Relaxed surfaces of FeTe2 (C2/m)

Miller indices refer to the conventional cell with roughly a = 58.0 Å, b = 3.9 Å, c = 5.3 Å, beta = 90.1°. A slab's termination, or an adsorbate's site, needn't be the most stable one. Unless it was free, the lattice is the bulk crystal's, which may come from another functional.

A (100) slab (18 Fe and 36 Te atoms), relaxed in r2SCAN+rVV10 with the first 36 atoms held:
54
Lattice="3.8289 0 0 0 10.609 0 0 0 41.9673" pbc="T T F"
Fe 0 3.304 11.75
Fe 0 8.608 11.75
Te 1.914 4.654 13.011
Te 1.914 9.958 13.011
Te 0 2.137 14.313
Te 0 7.441 14.313
Fe 1.914 3.543 15.302
Fe 1.914 8.848 15.302
Te 0 5.014 16.105
Te 0 10.319 16.105
Te 1.914 2.346 17.5
Te 1.914 7.651 17.5
Fe 0 0.89 18.364
Fe 0 6.194 18.364
Te 1.914 4.716 19.214
Te 1.914 10.021 19.214
Te 0 2.071 20.611
Te 0 7.375 20.611
Fe 1.914 3.54 21.473
Fe 1.914 8.844 21.473
Te 0 5.009 22.323
Te 0 10.314 22.323
Te 1.914 2.355 23.721
Te 1.914 7.66 23.721
Fe 0 0.886 24.575
Fe 0 6.191 24.575
Te 1.914 4.722 25.43
Te 1.914 10.026 25.43
Te 0 2.068 26.828
Te 0 7.372 26.828
Fe 1.914 3.537 27.677
Fe 1.914 8.842 27.677
Te 0 5.006 28.54
Te 0 10.311 28.54
Te 1.914 2.361 29.937
Te 1.914 7.666 29.937
Te 0 2.019 7.208
Te 0 7.323 7.208
Fe 1.914 3.188 8.483
Fe 1.914 8.492 8.483
Te 0 4.724 9.392
Te 0 10.029 9.392
Te 1.914 1.876 10.761
Te 1.914 7.181 10.761
Fe 0 0.877 30.789
Fe 0 6.182 30.789
Te 1.914 4.722 31.607
Te 1.914 10.026 31.607
Te 0 1.906 33.146
Te 0 7.21 33.146
Fe 1.914 3.51 33.874
Fe 1.914 8.815 33.874
Te 0 4.832 35.002
Te 0 10.136 35.002

A (100) slab (18 Fe and 36 Te atoms), relaxed in r2SCAN+rVV10:
54
Lattice="3.8289 0 0 0 10.609 0 0 0 42.1166" pbc="T T F"
Te 0 1.942 6.912
Te 0 7.246 6.912
Fe 1.914 2.808 8.377
Fe 1.914 8.112 8.377
Te 0 4.29 9.469
Te 0 9.595 9.469
Te 1.914 1.684 10.834
Te 1.914 6.989 10.834
Fe 0 3.109 11.776
Fe 0 8.414 11.776
Te 1.914 4.561 12.592
Te 1.914 9.866 12.592
Te 0 1.904 13.986
Te 0 7.209 13.986
Fe 1.914 0.446 14.839
Fe 1.914 5.75 14.839
Te 0 4.274 15.695
Te 0 9.579 15.695
Te 1.914 1.627 17.096
Te 1.914 6.932 17.096
Fe 0 3.097 17.955
Fe 0 8.401 17.955
Te 1.914 4.565 18.804
Te 1.914 9.869 18.804
Te 0 1.912 20.205
Te 0 7.216 20.205
Fe 1.914 0.443 21.058
Fe 1.914 5.748 21.058
Te 0 4.279 21.911
Te 0 9.584 21.911
Te 1.914 1.626 23.312
Te 1.914 6.93 23.312
Fe 0 3.094 24.162
Fe 0 8.399 24.162
Te 1.914 4.564 25.021
Te 1.914 9.868 25.021
Te 0 1.917 26.421
Te 0 7.221 26.421
Fe 1.914 0.44 27.278
Fe 1.914 5.745 27.278
Te 0 4.287 28.131
Te 0 9.591 28.131
Te 1.914 1.63 29.524
Te 1.914 6.934 29.524
Fe 0 3.082 30.34
Fe 0 8.386 30.34
Te 1.914 4.507 31.283
Te 1.914 9.811 31.283
Te 0 1.901 32.648
Te 0 7.205 32.648
Fe 1.914 3.383 33.74
Fe 1.914 8.687 33.74
Te 0 4.249 35.204
Te 0 9.554 35.204

A (001) slab (18 Fe and 36 Te atoms, net moment 5 μB), relaxed in r2SCAN+rVV10 with the first 24 atoms held:
54
Lattice="3.8289 0 0 1.9145 29.0134 0 0 0 27.742" pbc="T T F"
Fe 1.914 2.899 11.312
Fe 1.914 9.07 11.41
Te 3.829 21.718 12.348
Te 3.829 27.938 12.434
Te 1.914 5.14 12.523
Te 1.914 18.529 12.508
Te 1.914 11.344 12.556
Te 3.829 14.859 12.69
Te 1.914 24.824 12.671
Te 3.829 2.027 12.769
Te 3.829 8.244 12.869
Fe 1.914 22.56 13.817
Fe 1.914 28.77 13.916
Fe 3.829 5.968 14.014
Te 1.914 20.283 14.963
Te 1.914 13.668 15.141
Te 1.914 26.5 15.063
Te 3.829 3.703 15.16
Te 3.829 9.999 15.323
Te 3.829 17.184 15.276
Te 3.829 23.387 15.308
Te 1.914 0.589 15.397
Te 1.914 6.809 15.484
Fe 3.829 19.458 16.422
Te 1.914 6.397 6.878
Te 3.829 28.926 6.86
Fe 3.829 5.965 8.546
Fe 1.914 28.49 8.554
Te 1.914 13.551 9.445
Te 1.914 25.969 9.362
Te 1.914 20.373 9.49
Te 3.829 3.663 9.731
Te 3.829 17.069 9.862
Te 3.829 10.117 9.99
Te 1.914 0.639 10.134
Te 1.914 6.929 10.158
Fe 1.914 15.6 10.993
Fe 3.829 19.505 10.982
Fe 3.829 12.676 11.083
Fe 3.829 25.713 11.16
Fe 3.829 25.615 16.565
Fe 1.914 2.796 16.736
Fe 1.914 9.023 16.842
Fe 3.829 12.918 16.842
Fe 1.914 15.847 16.759
Te 3.829 21.684 17.688
Te 1.914 18.393 17.851
Te 1.914 11.447 17.977
Te 3.829 8.168 18.342
Te 3.829 3.173 18.402
Te 3.829 14.958 18.394
Te 1.914 25.383 18.351
Fe 1.914 22.883 19.207
Te 3.829 22.548 20.927
